Relaxed point defects in Mo2Te4SbAs3 (P3m1)

Each is one defect in a periodic cell, named by the atoms that it adds and removes. Nearby atoms may have rearranged, and its site needn't be the most stable one. Unless it was free, the lattice is the bulk crystal's, which may come from another functional.

Mo in place of one As atom (As17Mo13Sb6Te24, charge +1), loosely relaxed in r2SCAN+rVV10:
60
Lattice="0 0 11.9033 10.8452 6.2615 0 0 12.523 0" pbc="T T T"
Mo 3.634 4.148 0.149
Mo 0.02 4.163 0.116
Mo 1.824 7.283 0.093
Mo 5.439 7.28 0.105
Mo 9.04 7.297 0.094
Mo 0.013 10.434 0.08
Mo 3.627 10.435 0.105
Mo 7.238 10.445 0.127
Mo 5.431 13.539 0.077
Mo 1.821 13.552 0.096
Mo 9.03 13.586 0.125
Mo 7.253 16.668 0.15
Te 1.811 9.377 1.843
Te 1.812 3.101 1.886
Te 0.004 6.265 1.875
Te 3.629 6.255 1.88
Te 7.242 6.251 1.892
Te 5.433 9.37 1.87
Te 9.045 9.379 1.867
Te 0.003 12.516 1.853
Te 3.635 12.525 1.893
Te 7.205 12.578 1.929
Te 5.473 15.549 1.941
Te 9.09 15.668 1.895
Mo 6.109 13.901 4.492
Sb 3.578 10.432 4.827
As 7.257 10.357 5.013
Sb 10.831 10.471 5.039
As 1.752 13.526 4.972
As 10.823 16.753 5.115
As 3.544 4.327 5.156
As 1.791 7.286 5.223
As 9.029 7.291 5.191
As 8.651 13.473 5.209
Sb 7.028 16.564 5.168
As 5.323 7.278 5.261
As 5.557 11.83 5.948
Sb 3.916 14.488 6.247
As 1.8 11.549 6.419
As 0.074 1.995 6.497
As 8.86 11.385 6.534
As 9.067 17.736 6.496
As 1.818 5.263 6.634
As 3.57 8.409 6.571
As 5.227 5.274 6.656
Sb 10.668 14.621 6.651
Sb 7.197 8.384 6.781
As 7.031 14.483 6.796
Te 0.002 0.003 10.211
Te 1.843 3.129 10.244
Te 3.632 6.224 10.244
Te 7.237 6.218 10.243
Te 1.829 9.373 10.217
Te 5.44 9.388 10.249
Te 9.045 9.399 10.245
Te 3.618 12.504 10.214
Te 7.25 12.506 10.241
Te 10.836 12.51 10.248
Te 9.029 15.652 10.242
Te 5.435 15.65 10.268

Mo in place of one As atom (As17Mo13Sb6Te24, charge +3), loosely relaxed in r2SCAN+rVV10:
60
Lattice="0 0 11.9033 10.8452 6.2615 0 0 12.523 0" pbc="T T T"
Mo 0.001 4.183 0.127
Mo 3.614 4.178 0.105
Mo 7.246 4.184 0.107
Mo 1.818 7.321 0.134
Mo 5.42 7.301 0.097
Mo 9.058 7.325 0.127
Mo 7.213 10.442 0.123
Mo 0.021 10.463 0.122
Mo 5.438 13.61 0.087
Mo 1.827 1.065 0.159
Mo 3.655 10.45 0.152
Mo 9.038 13.582 0.154
Te 0.01 0.007 1.903
Te 1.807 3.153 1.895
Te 5.425 3.154 1.866
Te 0 6.259 1.89
Te 3.619 6.251 1.872
Te 7.229 6.265 1.859
Te 1.815 9.419 1.899
Te 5.433 9.356 1.892
Te 9.023 9.408 1.886
Te 7.155 12.526 1.918
Te 3.723 12.553 1.945
Te 9.054 15.684 1.883
Mo 5.451 12.714 4.481
Sb 7.214 16.66 4.731
As 3.634 4.154 4.93
As 5.362 7.292 4.986
Sb 10.823 10.383 5.005
As 7.186 10.749 5.008
Sb 3.543 10.593 5.057
As 9.118 13.551 5.053
As 1.654 0.987 5.21
As 1.821 7.265 5.165
As 9.045 7.331 5.171
As 0.002 10.492 5.27
As 6.963 14.282 5.901
As 5.378 5.192 6.295
Sb 3.876 14.387 6.298
As 1.946 5.155 6.448
As 3.661 8.282 6.438
As 8.931 5.209 6.457
As 9.006 11.584 6.476
As 10.793 8.295 6.619
Sb 7.101 8.486 6.565
As 1.7 11.56 6.675
As 5.456 11.561 6.663
Sb 10.818 14.585 6.775
Te 1.806 3.122 10.249
Te 5.436 3.168 10.214
Te 3.597 6.272 10.231
Te 7.259 6.279 10.236
Te 5.419 9.411 10.249
Te 9.041 9.405 10.249
Te 0.026 0.029 10.263
Te 0.002 6.277 10.271
Te 1.838 9.416 10.273
Te 3.62 12.54 10.278
Te 7.252 12.547 10.258
Te 9.058 15.653 10.253

Mo in place of one As atom (As17Mo13Sb6Te24, charge -1), loosely relaxed in r2SCAN+rVV10:
60
Lattice="0 0 11.9033 10.8452 6.2615 0 0 12.523 0" pbc="T T T"
Mo 0.023 4.219 0.125
Mo 3.648 4.228 0.074
Mo 7.236 4.222 0.09
Mo 1.826 7.342 0.091
Mo 9.055 7.345 0.081
Mo 5.438 7.366 0.064
Mo 0.023 10.486 0.111
Mo 3.687 10.482 0.138
Mo 7.198 10.47 0.113
Mo 1.85 13.582 0.145
Mo 9.042 13.579 0.147
Mo 5.449 13.652 0.074
Te 3.639 6.315 1.844
Te 7.24 6.319 1.841
Te 0 0.044 1.881
Te 1.849 3.167 1.875
Te 5.436 3.192 1.861
Te 0.037 6.303 1.887
Te 1.846 9.43 1.881
Te 5.445 9.401 1.898
Te 9.025 9.423 1.866
Te 9.055 15.694 1.871
Te 3.759 12.587 1.968
Te 7.134 12.568 1.963
Mo 5.456 12.582 4.422
As 3.604 4.195 4.849
Sb 7.234 16.653 4.787
As 5.339 7.286 5.093
Sb 10.781 10.334 5.053
As 9.12 13.512 5.058
As 1.58 0.941 5.209
As 1.785 7.246 5.224
As 9.032 7.276 5.258
As 0.002 10.466 5.315
Sb 3.671 10.599 5.306
As 7.078 10.735 5.287
As 6.915 14.213 5.835
Sb 3.922 14.346 6.056
As 5.336 5.137 6.323
As 1.943 5.097 6.445
As 8.935 5.158 6.558
As 3.611 8.216 6.55
As 9.054 11.597 6.567
As 10.785 8.267 6.684
Sb 7.112 8.422 6.679
As 1.666 11.557 6.731
Sb 10.779 14.554 6.821
As 5.467 11.67 6.891
Te 0.038 0.042 10.247
Te 1.82 3.139 10.25
Te 5.445 3.192 10.181
Te 3.624 6.312 10.198
Te 7.247 6.305 10.203
Te 5.427 9.451 10.211
Te 9.051 9.453 10.243
Te 0.002 6.288 10.255
Te 1.852 9.451 10.257
Te 3.638 12.561 10.256
Te 7.256 12.561 10.251
Te 9.054 15.664 10.262

Mo in place of one As atom (As17Mo13Sb6Te24, charge -3), loosely relaxed in r2SCAN+rVV10:
60
Lattice="0 0 11.9033 10.8452 6.2615 0 0 12.523 0" pbc="T T T"
Mo 0.017 4.167 0.123
Mo 3.661 4.173 0.121
Mo 7.204 4.164 0.126
Mo 1.809 7.302 0.089
Mo 5.425 7.316 0.066
Mo 9.073 7.325 0.074
Mo 3.64 10.438 0.124
Mo 7.241 10.429 0.093
Mo 9.012 13.53 0.141
Mo 1.844 13.564 0.138
Mo 5.435 13.604 0.054
Mo 10.843 16.678 0.106
Te 7.245 6.3 1.835
Te 1.847 3.133 1.887
Te 0.018 6.254 1.885
Te 3.63 6.289 1.86
Te 1.814 9.383 1.876
Te 5.45 9.385 1.866
Te 9.04 9.384 1.876
Te 9.028 15.641 1.882
Te 10.843 18.765 1.866
Te 7.141 12.517 1.952
Te 3.731 12.552 1.952
Te 5.438 15.622 1.962
Mo 5.372 13.171 4.133
Sb 7.241 4.262 4.872
Sb 3.708 10.575 4.946
As 3.585 4.348 5
As 1.562 1.011 5.135
Sb 10.821 10.38 5.119
As 7.175 10.562 5.147
As 9.115 13.534 5.052
As 5.329 7.37 5.347
As 0.027 10.46 5.277
As 1.849 7.301 5.376
As 9.013 7.29 5.367
As 6.954 14.344 5.841
Sb 3.836 14.461 6.043
As 5.502 11.791 6.346
As 5.355 5.197 6.49
As 1.81 11.55 6.545
As 8.963 11.581 6.524
As 1.913 5.17 6.589
As 9.036 17.693 6.61
As 3.584 8.338 6.749
As 10.823 8.278 6.708
Sb 10.758 14.592 6.835
Sb 7.203 8.417 6.883
Te 5.431 3.153 10.206
Te 7.244 6.25 10.223
Te 3.613 6.255 10.214
Te 1.824 9.4 10.242
Te 5.422 9.405 10.215
Te 9.068 9.407 10.223
Te 0.037 12.509 10.243
Te 3.62 12.515 10.241
Te 7.238 12.517 10.229
Te 1.841 3.123 10.254
Te 10.831 12.505 10.252
Te 9.01 15.623 10.273

Mo in place of one As atom (As17Mo13Sb6Te24, charge -2, atomic moments summing to 0.7 μB), loosely relaxed in r2SCAN+rVV10:
60
Lattice="0 0 11.9033 10.8452 6.2615 0 0 12.523 0" pbc="T T T"
Mo 1.883 1.114 0.107
Mo 0.035 4.165 0.096
Mo 3.627 4.186 0.108
Mo 7.219 4.227 0.115
Mo 1.738 7.327 0.06
Mo 5.51 7.342 0.073
Mo 9.043 7.308 0.059
Mo 7.24 10.413 0.098
Mo 3.641 10.493 0.114
Mo 5.408 13.624 0.076
Mo 9.051 13.593 0.092
Mo 10.824 16.699 0.072
Te 0.022 0.021 1.82
Te 3.617 6.337 1.805
Te 1.791 9.408 1.826
Te 9.06 9.375 1.846
Te 5.432 3.142 1.903
Te 1.833 3.17 1.889
Te 7.269 6.308 1.865
Te 5.439 9.406 1.864
Te 7.197 12.543 1.876
Te 10.839 12.524 1.855
Te 3.675 12.571 1.91
Te 9.032 15.672 1.856
Mo 5.459 13.418 4.303
Sb 7.258 4.233 4.938
Sb 3.542 10.366 4.952
As 3.588 4.264 5.065
As 7.262 10.435 5.089
As 9.049 13.473 5.1
As 1.642 0.959 5.154
Sb 10.832 10.375 5.16
As 1.816 7.218 5.326
As 5.351 7.277 5.268
As 10.822 16.698 5.301
As 9.061 7.247 5.369
As 7.013 14.402 6.099
As 5.461 11.671 6.18
Sb 3.816 14.461 6.296
As 5.354 5.167 6.524
As 1.922 5.153 6.644
As 3.592 8.296 6.641
As 1.788 11.489 6.581
As 8.908 11.513 6.576
As 0.025 1.974 6.708
As 9.033 17.688 6.679
Sb 7.176 8.395 6.822
Sb 10.752 14.537 6.834
Te 0.057 0.032 10.238
Te 1.849 3.159 10.217
Te 5.431 3.177 10.231
Te 7.25 6.27 10.189
Te 1.819 9.432 10.223
Te 5.425 9.434 10.224
Te 9.057 9.409 10.223
Te 7.223 12.532 10.243
Te 10.813 12.507 10.213
Te 3.636 12.556 10.22
Te 9.002 15.669 10.233
Te 3.629 6.302 10.253

Mo in place of one Te atom (As18Mo13Sb6Te23, charge +2), loosely relaxed in r2SCAN+rVV10:
60
Lattice="0 0 11.9033 10.8452 6.2615 0 0 12.523 0" pbc="T T T"
Mo 8.934 7.312 0.047
Mo 1.76 7.397 0.043
Mo 7.201 10.494 0.044
Mo 1.756 1.27 0.079
Mo 0.091 4.144 0.058
Mo 3.412 4.134 0.062
Mo 7.161 4.227 0.082
Mo 5.365 7.311 0.074
Mo 3.542 10.507 0.086
Mo 5.415 13.591 0.053
Mo 8.998 13.587 0.058
Mo 10.822 16.77 0.058
Mo 1.71 3.219 1.659
Te 5.309 3.153 1.828
Te 3.505 6.251 1.831
Te 10.809 6.386 1.823
Te 5.379 9.437 1.82
Te 9.03 9.407 1.798
Te 10.844 12.538 1.807
Te 3.554 12.65 1.839
Te 7.2 12.553 1.844
Te 9.003 15.706 1.822
Te 7.16 6.282 1.872
Te 1.753 9.457 1.86
Sb 0.275 3.986 4.772
As 7.236 10.381 4.994
As 9.071 13.534 5.025
Sb 3.648 10.368 5.117
Sb 7.301 16.645 5.099
As 1.921 7.248 5.185
As 9.132 7.196 5.19
As 5.505 13.497 5.171
As 3.723 4.146 5.252
As 5.418 7.187 5.26
As 0.077 10.453 5.307
As 1.85 13.421 5.325
As 9.137 11.378 6.167
As 0.045 2.022 6.521
As 1.887 5.172 6.488
As 5.618 11.452 6.514
As 7.333 14.42 6.527
As 3.664 8.205 6.63
As 9.145 17.74 6.643
As 5.457 5.175 6.665
Sb 0.016 8.226 6.729
Sb 7.306 8.359 6.699
As 1.839 11.413 6.731
Sb 3.723 14.541 6.817
Te 1.754 3.177 9.998
Te 5.379 3.154 10.208
Te 3.54 6.306 10.193
Te 7.129 6.271 10.179
Te 10.785 6.332 10.198
Te 5.351 9.428 10.222
Te 8.993 9.408 10.191
Te 1.763 9.49 10.183
Te 3.574 12.579 10.218
Te 7.215 12.557 10.162
Te 10.811 12.573 10.182
Te 8.985 15.7 10.218

Mo in place of one Te atom (As18Mo13Sb6Te23, charge +1, atomic moments summing to 0.8 μB), loosely relaxed in r2SCAN+rVV10:
60
Lattice="0 0 11.9033 10.8452 6.2615 0 0 12.523 0" pbc="T T T"
Mo 1.767 1.158 0.017
Mo 0.037 4.173 0.043
Mo 5.372 7.338 0.04
Mo 8.968 7.334 0.027
Mo 1.765 7.374 0.033
Mo 7.2 10.493 0.041
Mo 5.388 13.597 0.038
Mo 8.997 13.59 0.036
Mo 10.817 16.767 0.041
Mo 3.45 4.158 0.054
Mo 7.18 4.233 0.076
Mo 3.555 10.498 0.068
Mo 1.705 3.192 1.57
Te 5.314 3.161 1.82
Te 3.534 6.271 1.818
Te 7.172 6.318 1.84
Te 10.821 6.373 1.812
Te 1.758 9.45 1.832
Te 5.383 9.435 1.816
Te 9.025 9.413 1.796
Te 10.837 12.539 1.805
Te 3.543 12.633 1.828
Te 7.195 12.568 1.823
Te 9.013 15.687 1.815
Sb 0.225 3.999 4.811
As 7.249 10.385 5.044
Sb 3.646 10.369 5.134
As 9.068 13.522 5.069
Sb 7.291 16.65 5.105
As 1.925 7.247 5.205
As 9.136 7.195 5.219
As 5.51 13.489 5.198
As 3.715 4.154 5.267
As 5.418 7.189 5.283
As 0.076 10.455 5.312
As 1.842 13.434 5.336
As 9.123 11.388 6.265
As 1.875 5.172 6.514
As 0.043 2.024 6.559
As 5.612 11.445 6.55
As 7.329 14.434 6.554
As 5.451 5.175 6.687
Sb 0.024 8.236 6.75
As 3.663 8.208 6.658
Sb 7.303 8.346 6.733
As 1.83 11.422 6.742
As 9.142 17.728 6.659
Sb 3.717 14.547 6.833
Te 1.745 3.166 10.043
Te 5.39 3.163 10.188
Te 3.548 6.307 10.172
Te 7.152 6.28 10.172
Te 10.778 6.316 10.153
Te 5.363 9.446 10.196
Te 8.986 9.423 10.162
Te 1.77 9.471 10.179
Te 3.588 12.554 10.16
Te 7.197 12.552 10.159
Te 10.815 12.57 10.162
Te 8.983 15.708 10.2

Mo in place of one Te atom (As18Mo13Sb6Te23, charge -1, atomic moments summing to 0.9 μB), loosely relaxed in r2SCAN+rVV10:
60
Lattice="0 0 11.9033 10.8452 6.2615 0 0 12.523 0" pbc="T T T"
Mo 10.439 10.467 0.014
Mo 1.733 1.204 0.128
Mo 5.272 7.331 0.08
Mo 1.725 7.382 0.141
Mo 8.956 7.393 0.06
Mo 7.081 10.384 0.063
Mo 3.536 10.521 0.124
Mo 9.006 13.624 0.078
Mo 5.369 13.657 0.06
Mo 7.217 16.667 0.056
Mo 10.77 16.812 0.09
Mo 1.674 3.905 1.265
Te 7.143 6.273 1.794
Te 7.154 12.531 1.795
Te 5.435 3.139 1.883
Te 3.498 6.178 1.879
Te 10.796 6.43 1.873
Te 5.292 9.394 1.879
Te 8.855 9.386 1.89
Te 1.714 9.502 1.882
Te 10.772 12.533 1.88
Te 3.534 12.687 1.874
Te 9.009 15.71 1.859
Sb 0.347 3.948 4.513
As 7.243 10.373 4.975
As 9.084 13.536 4.994
As 1.986 7.257 5.107
As 3.815 4.099 5.25
As 9.162 7.139 5.206
Sb 3.705 10.378 5.192
Sb 7.361 16.619 5.231
As 5.461 7.137 5.254
As 1.921 13.371 5.344
As 5.547 13.493 5.341
As 0.126 10.459 5.367
As 9.247 11.321 6.029
As 1.883 5.127 6.334
As 0.1 2.077 6.409
As 3.703 8.157 6.63
As 5.702 11.409 6.621
As 5.465 5.171 6.738
Sb 0.077 8.171 6.698
Sb 7.333 8.339 6.69
As 7.432 14.371 6.652
As 1.878 11.404 6.823
As 9.218 17.743 6.754
Sb 3.692 14.564 6.915
Te 8.8 9.385 10.073
Te 5.512 15.631 10.067
Te 3.499 6.298 10.205
Te 7.124 6.285 10.245
Te 10.815 6.387 10.23
Te 5.247 9.414 10.21
Te 7.174 12.522 10.245
Te 10.777 12.593 10.204
Te 9.033 15.701 10.197
Te 1.731 9.471 10.271
Te 3.511 12.603 10.256
Te 1.701 3.307 10.358
Mo 3.812 4.148 11.897

Sb in place of one Mo atom (As18Mo11Sb7Te24, charge -1), relaxed in r2SCAN+rVV10:
60
Lattice="0 0 11.9033 10.8452 6.2615 0 0 12.523 0" pbc="T T T"
Mo 1.648 0.975 0.061
Mo 0.037 4.15 0.094
Mo 3.591 4.323 0.088
Mo 7.254 4.348 0.095
Mo 1.823 7.275 0.07
Mo 5.419 7.339 0.077
Mo 9.048 7.32 0.067
Mo 3.478 10.325 0.079
Mo 7.346 10.332 0.083
Mo 9.201 13.488 0.078
Mo 10.811 16.675 0.063
Te 1.862 3.078 1.822
Te 5.431 3.303 1.838
Te 5.411 9.44 1.819
Te 3.434 12.419 1.823
Te 7.389 12.432 1.83
Te 9.006 15.623 1.809
Te 0.086 6.211 1.884
Te 10.757 6.21 1.868
Te 3.621 6.336 1.887
Te 7.239 6.374 1.875
Te 1.711 9.319 1.862
Te 9.104 9.348 1.882
Sb 7.256 4.21 4.94
Sb 0.035 4.12 4.992
Sb 3.542 10.426 4.998
As 7.251 10.453 5.037
As 3.635 4.223 5.129
As 5.445 13.544 5.063
As 9.028 13.535 5.062
As 1.846 7.276 5.211
As 5.379 7.284 5.176
As 9.096 7.265 5.265
As 0.01 10.492 5.276
As 1.751 13.489 5.266
As 5.506 11.497 6.417
As 8.977 11.505 6.443
As 7.242 14.537 6.418
As 1.882 5.214 6.537
As 5.398 5.23 6.521
As 0.014 2.041 6.627
As 3.626 8.291 6.565
As 9.052 17.743 6.615
Sb 7.21 8.407 6.722
As 1.786 11.477 6.677
Sb 3.671 14.616 6.705
Sb 10.8 14.557 6.75
Te 3.398 12.384 10.146
Te 1.845 3.11 10.245
Te 5.435 3.379 10.181
Te 0.08 6.186 10.176
Te 10.747 6.215 10.171
Te 3.629 6.326 10.172
Te 7.225 6.355 10.183
Te 1.728 9.315 10.184
Te 5.415 9.434 10.243
Te 9.116 9.37 10.177
Te 7.447 12.396 10.166
Te 8.983 15.622 10.249
Sb 5.381 13.543 11.853

Sb in place of one Mo atom (As18Mo11Sb7Te24, charge -3, atomic moments summing to 1.7 μB), loosely relaxed in r2SCAN+rVV10:
60
Lattice="0 0 11.9033 10.8452 6.2615 0 0 12.523 0" pbc="T T T"
Mo 1.835 7.29 0.043
Mo 9.041 7.331 0.038
Mo 5.407 7.385 0.041
Mo 7.407 10.315 0.046
Mo 0.065 4.153 0.061
Mo 7.245 4.391 0.075
Mo 3.633 4.455 0.063
Mo 3.465 10.348 0.072
Mo 1.564 13.404 0.056
Mo 9.255 13.459 0.05
Mo 10.76 16.676 0.05
Te 1.923 3.059 1.748
Te 5.419 3.339 1.844
Te 7.213 6.424 1.849
Te 1.685 9.332 1.836
Te 5.436 9.483 1.783
Te 8.964 15.593 1.78
Te 0.124 6.19 1.872
Te 10.688 6.187 1.885
Te 3.642 6.414 1.896
Te 9.155 9.361 1.87
Te 3.385 12.423 1.88
Te 7.459 12.401 1.883
Sb 7.251 4.265 4.914
As 5.428 13.555 4.897
Sb 3.546 10.373 4.976
As 7.25 10.426 5.049
As 9.068 13.552 5.048
Sb 0.07 4.132 5.071
As 1.717 1.001 5.222
As 3.599 4.275 5.192
As 5.366 7.314 5.321
As 10.818 16.749 5.269
As 1.852 7.287 5.366
As 9.084 7.302 5.353
As 5.49 11.56 6.344
As 7.199 14.533 6.316
As 8.957 11.531 6.447
As 5.412 5.207 6.583
As 1.781 11.493 6.607
Sb 3.702 14.576 6.642
As 0.043 2.037 6.702
As 1.878 5.215 6.687
As 9.04 5.219 6.65
As 3.624 8.354 6.706
Sb 7.219 8.453 6.839
Sb 10.752 14.6 6.822
Te 0.113 6.174 10.133
Te 10.704 6.183 10.12
Te 3.641 6.391 10.107
Te 9.165 9.376 10.132
Te 3.383 12.409 10.123
Te 7.459 12.405 10.105
Te 5.425 3.344 10.182
Te 7.208 6.38 10.156
Te 1.703 9.35 10.179
Te 5.419 9.496 10.224
Te 8.944 15.601 10.24
Te 1.92 3.067 10.273
Sb 5.42 13.451 11.893

Sb in place of one Mo atom (As18Mo11Sb7Te24, charge -2, atomic moments summing to 0.7 μB), relaxed in r2SCAN+rVV10:
60
Lattice="0 0 11.9033 10.8452 6.2615 0 0 12.523 0" pbc="T T T"
Mo 1.66 0.98 0.061
Mo 0.038 4.154 0.087
Mo 3.594 4.308 0.074
Mo 7.258 4.344 0.088
Mo 1.831 7.268 0.066
Mo 5.423 7.335 0.068
Mo 9.046 7.328 0.061
Mo 3.489 10.336 0.083
Mo 7.334 10.34 0.072
Mo 9.2 13.492 0.07
Mo 10.81 16.675 0.061
Te 1.867 3.082 1.814
Te 5.416 9.436 1.814
Te 9.005 15.62 1.803
Te 5.436 3.309 1.862
Te 0.083 6.213 1.877
Te 10.763 6.219 1.859
Te 3.632 6.319 1.877
Te 7.241 6.371 1.868
Te 1.719 9.319 1.854
Te 9.095 9.364 1.872
Te 3.41 12.409 1.885
Te 7.396 12.435 1.855
Sb 7.269 4.21 4.94
Sb 0.037 4.121 5.007
Sb 3.553 10.414 4.99
As 7.243 10.448 5.042
As 5.443 13.548 5.04
As 3.622 4.218 5.138
As 9.037 13.539 5.068
As 1.848 7.279 5.226
As 5.377 7.291 5.188
As 9.099 7.269 5.279
As 0 10.489 5.267
As 1.749 13.501 5.268
As 5.502 11.511 6.416
As 8.971 11.506 6.445
As 7.236 14.532 6.416
As 5.398 5.225 6.516
As 0.016 2.043 6.649
As 1.88 5.219 6.56
As 3.628 8.293 6.587
As 9.057 17.745 6.63
Sb 7.21 8.406 6.74
As 1.784 11.472 6.654
Sb 3.682 14.606 6.712
Sb 10.804 14.564 6.764
Te 3.382 12.376 10.104
Te 7.433 12.41 10.144
Te 1.846 3.103 10.235
Te 5.443 3.358 10.157
Te 0.078 6.191 10.174
Te 10.758 6.219 10.174
Te 3.635 6.314 10.166
Te 7.23 6.348 10.178
Te 1.738 9.321 10.191
Te 5.408 9.439 10.237
Te 9.108 9.383 10.174
Te 8.983 15.622 10.244
Sb 5.345 13.52 11.861

Sb in place of one Te atom (As18Mo12Sb7Te23, charge -1), relaxed in r2SCAN+rVV10:
60
Lattice="0 0 11.9033 10.8452 6.2615 0 0 12.523 0" pbc="T T T"
Mo 1.808 1.051 0.039
Mo 3.615 4.183 0.038
Mo 1.818 7.331 0.031
Mo 5.416 7.308 0.033
Mo 9.024 7.295 0.035
Mo 0.002 10.449 0.028
Mo 7.234 10.444 0.027
Mo 5.445 13.558 0.041
Mo 9.039 13.574 0.026
Mo 0.007 4.181 0.06
Mo 3.626 10.453 0.051
Mo 7.228 16.694 0.054
Te 5.405 3.119 1.812
Te 0.013 6.284 1.804
Te 3.602 6.262 1.81
Te 7.213 6.262 1.812
Te 10.844 6.277 1.808
Te 1.804 9.414 1.806
Te 5.435 9.394 1.809
Te 9.033 9.38 1.804
Te 3.617 12.55 1.815
Te 7.252 12.518 1.809
Te 9.051 15.653 1.81
Sb 1.814 3.132 1.883
Sb 10.789 10.448 4.88
As 3.651 4.232 5.062
Sb 3.615 10.415 5.086
As 1.76 13.482 5.085
Sb 7.233 16.678 5.069
As 9.037 7.247 5.17
As 1.845 7.319 5.189
As 5.372 7.277 5.25
As 5.493 13.51 5.207
As 7.233 10.483 5.256
As 8.985 13.524 5.276
As 10.842 16.73 5.253
As 0.018 2.044 6.432
As 1.847 5.197 6.421
Sb 3.572 2.106 6.637
As 5.337 5.213 6.579
As 9.086 5.254 6.608
As 3.602 8.269 6.63
As 1.759 11.534 6.601
As 5.471 11.505 6.624
As 9.034 11.466 6.615
As 7.212 14.543 6.632
Sb 0.014 8.33 6.807
Sb 7.249 8.331 6.79
Te 1.799 3.14 10.199
Te 7.215 6.242 10.176
Te 0.011 6.257 10.18
Te 3.608 6.266 10.167
Te 10.84 6.274 10.17
Te 1.823 9.419 10.174
Te 5.416 9.399 10.176
Te 9.052 9.392 10.182
Te 3.624 12.533 10.179
Te 7.236 12.523 10.16
Te 5.426 15.646 10.182
Te 9.028 15.666 10.175

As in place of one Mo atom (As19Mo11Sb6Te24, charge +1), relaxed in r2SCAN+rVV10:
60
Lattice="0 0 11.9033 10.8452 6.2615 0 0 12.523 0" pbc="T T T"
Mo 5.42 7.299 0.026
Mo 8.956 7.287 0.031
Mo 7.093 10.435 0.013
Mo 3.553 10.5 0.036
Mo 1.899 13.548 0.039
Mo 5.446 13.556 0.03
Mo 7.329 16.753 0.041
As 0.002 3.078 0.082
Mo 3.758 4.179 0.051
Te 0.007 6.216 1.343
Te 3.621 6.297 1.8
Te 7.209 6.283 1.838
Te 10.841 6.26 1.783
Te 5.317 9.392 1.797
Te 1.783 9.458 1.832
Te 3.649 12.539 1.842
Te 7.247 12.538 1.788
Te 5.543 15.651 1.808
Te 9.078 15.71 1.849
Te 2.06 3.105 1.884
Te 8.775 9.369 1.864
Sb 10.82 10.453 4.94
As 3.625 4.206 5.095
Sb 3.551 10.422 5.124
As 5.473 13.507 5.149
Sb 7.262 16.699 5.075
As 9.059 7.221 5.238
As 5.351 7.281 5.223
As 7.219 10.438 5.17
As 1.744 13.47 5.197
As 1.808 7.285 5.262
As 9.023 13.535 5.277
As 0.008 10.428 5.463
As 0.002 2.056 6.51
As 1.863 5.179 6.503
As 5.333 5.216 6.548
As 3.602 8.26 6.635
As 8.982 11.447 6.555
As 5.493 11.497 6.556
As 7.194 14.528 6.573
Sb 3.622 2.09 6.675
As 9.05 5.246 6.709
As 1.78 11.545 6.737
Sb 7.217 8.34 6.775
Sb 10.843 14.482 6.938
Te 3.648 6.267 10.147
Te 7.211 6.267 10.137
Te 8.861 9.421 10.129
Te 1.821 9.501 10.082
Te 7.205 12.542 10.133
Te 3.641 12.551 10.135
Te 9.034 15.76 10.074
Te 0 0.039 10.177
Te 2.018 3.153 10.154
Te 5.312 9.396 10.163
Te 5.53 15.662 10.177
Te 0.002 6.307 10.413
Mo 1.951 7.509 11.884
Mo 0.006 10.411 11.898
Mo 8.904 13.775 11.882

As in place of one Mo atom (As19Mo11Sb6Te24, charge -1), relaxed in r2SCAN+rVV10:
60
Lattice="0 0 11.9033 10.8452 6.2615 0 0 12.523 0" pbc="T T T"
Mo 1.651 0.994 0.02
Mo 1.874 7.322 0.039
Mo 5.43 7.327 0.049
Mo 9.008 7.317 0.043
Mo 3.541 10.413 0.017
Mo 7.292 10.415 -0.001
Mo 9.197 13.492 0.015
Mo 10.824 16.683 0.031
Mo 0.045 4.163 0.065
Mo 3.605 4.286 0.133
Mo 7.239 4.291 0.151
Te 1.826 3.087 1.82
Te 0.107 6.25 1.83
Te 10.748 6.222 1.827
Te 1.789 9.398 1.822
Te 5.424 9.447 1.789
Te 9.041 9.406 1.817
Te 7.385 12.547 1.781
Te 3.448 12.551 1.788
Te 9.048 15.606 1.799
Te 3.64 6.348 1.881
Te 7.22 6.369 1.875
Te 5.431 3.346 2.039
Sb 7.284 4.234 4.9
Sb 0.01 4.176 5.017
As 3.589 4.254 5.07
Sb 3.579 10.44 5.096
As 5.448 13.539 5.075
As 9.021 13.539 5.12
As 5.364 7.335 5.216
As 7.227 10.489 5.168
As 1.752 13.508 5.236
As 1.844 7.316 5.251
As 9.08 7.287 5.251
As 10.837 16.771 5.268
As 7.222 14.587 6.421
As 5.381 5.218 6.453
As 8.988 11.53 6.531
As 5.495 11.562 6.539
As 0.012 2.056 6.598
As 1.877 5.24 6.558
As 9.057 5.256 6.625
As 3.616 8.295 6.646
Sb 3.663 2.142 6.67
As 1.751 11.514 6.669
Sb 7.224 8.387 6.778
Sb 10.793 14.598 6.779
Te 3.342 12.456 10.031
Te 7.503 12.456 10.033
Te 10.73 6.224 10.149
Te 1.772 9.363 10.149
Te 1.869 3.131 10.226
Te 0.133 6.208 10.151
Te 3.658 6.259 10.179
Te 7.2 6.254 10.189
Te 5.405 9.405 10.161
Te 9.098 9.38 10.163
Te 8.958 15.646 10.232
Te 5.415 15.509 10.592
As 5.412 12.598 11.788
